Relaxed crystal structures

ScCo3B2 (P6/mmm), relaxed in r2SCAN:
{"group": "P6/mmm", "cell": {"a": 4.917, "c": 2.892}, "sites": [["Sc", "1a", 0, 0, 0], ["B", "2c", "1/3", "2/3", 0], ["Co", "3g", 0.5, 0, 0.5]]}

Sc4Co3B4 (P6/mmm), relaxed in r2SCAN:
{"group": "P6/mmm", "cell": {"a": 6.361, "c": 7.872}, "sites": [["Sc", "6i", 0.5, 0, 0.2175], ["Sc", "2e", 0, 0, 0.2392], ["Co", "6m", 0.213, 0.426, 0.5], ["B", "2c", "1/3", "2/3", 0], ["B", "6l", 0.1646, 0.3292, 0]]}

Ti7Co5B6 (P6/mmm), relaxed in r2SCAN:
{"group": "P6/mmm", "cell": {"a": 8.469, "c": 3.139}, "sites": [["Ti", "1a", 0, 0, 0], ["Ti", "6l", 0.2065, 0.413, 0], ["Co", "3g", 0.5, 0, 0.5], ["Co", "2d", "1/3", "2/3", 0.5], ["B", "6k", 0.2091, 0, 0.5]]}

ScCo2BeB2 (P6/mmm), relaxed in r2SCAN:
{"group": "P6/mmm", "cell": {"a": 8.051, "c": 3.118}, "sites": [["Sc", "1a", 0, 0, 0], ["Sc", "2c", "1/3", "2/3", 0], ["B", "6j", 0.3343, 0, 0], ["Co", "6m", 0.1705, 0.341, 0.5], ["Be", "3g", 0.5, 0, 0.5]]}

ScBe3B2 (P6/mmm), no spin, relaxed in r2SCAN:
{"group": "P6/mmm", "cell": {"a": 4.447, "c": 3.186}, "sites": [["Sc", "1a", 0, 0, 0], ["B", "2c", "1/3", "2/3", 0], ["Be", "3g", 0.5, 0, 0.5]]}

Sc12Co7B16 (P6/mmm), relaxed in r2SCAN:
{"group": "P6/mmm", "cell": {"a": 6.378, "c": 11.524}, "sites": [["Sc", "1a", 0, 0, 0], ["Sc", "3f", 0.5, 0, 0], ["Sc", "6i", 0.5, 0, 0.3056], ["Sc", "2e", 0, 0, 0.2951], ["Co", "6m", 0.2144, 0.4288, 0.5], ["Co", "1b", 0, 0, 0.5], ["B", "4h", "1/3", "2/3", 0.1524], ["B", "12o", 0.1679, 0.3358, 0.1533]]}

Sc11TiCo7B16 (P6/mmm), relaxed in r2SCAN:
{"group": "P6/mmm", "cell": {"a": 6.35, "c": 11.476}, "sites": [["Ti", "1a", 0, 0, 0], ["Sc", "3f", 0.5, 0, 0], ["Sc", "6i", 0.5, 0, 0.303], ["Sc", "2e", 0, 0, 0.2936], ["Co", "6m", 0.2143, 0.4286, 0.5], ["Co", "1b", 0, 0, 0.5], ["B", "4h", "1/3", "2/3", 0.1504], ["B", "12o", 0.1656, 0.3312, 0.1496]]}

Sc11ZrCo7B16 (P6/mmm), relaxed in r2SCAN:
{"group": "P6/mmm", "cell": {"a": 6.376, "c": 11.548}, "sites": [["Zr", "1a", 0, 0, 0], ["Sc", "3f", 0.5, 0, 0], ["Sc", "6i", 0.5, 0, 0.3052], ["Sc", "2e", 0, 0, 0.2945], ["Co", "6m", 0.2144, 0.4288, 0.5], ["Co", "1b", 0, 0, 0.5], ["B", "4h", "1/3", "2/3", 0.1523], ["B", "12o", 0.1676, 0.3352, 0.1531]]}

Sc10Mg2Co7B16 (P6/mmm), relaxed in r2SCAN:
{"group": "P6/mmm", "cell": {"a": 6.348, "c": 11.526}, "sites": [["Sc", "1a", 0, 0, 0], ["Sc", "3f", 0.5, 0, 0], ["Sc", "6i", 0.5, 0, 0.3051], ["Mg", "2e", 0, 0, 0.2906], ["Co", "6m", 0.214, 0.428, 0.5], ["Co", "1b", 0, 0, 0.5], ["B", "4h", "1/3", "2/3", 0.1547], ["B", "12o", 0.1675, 0.335, 0.151]]}
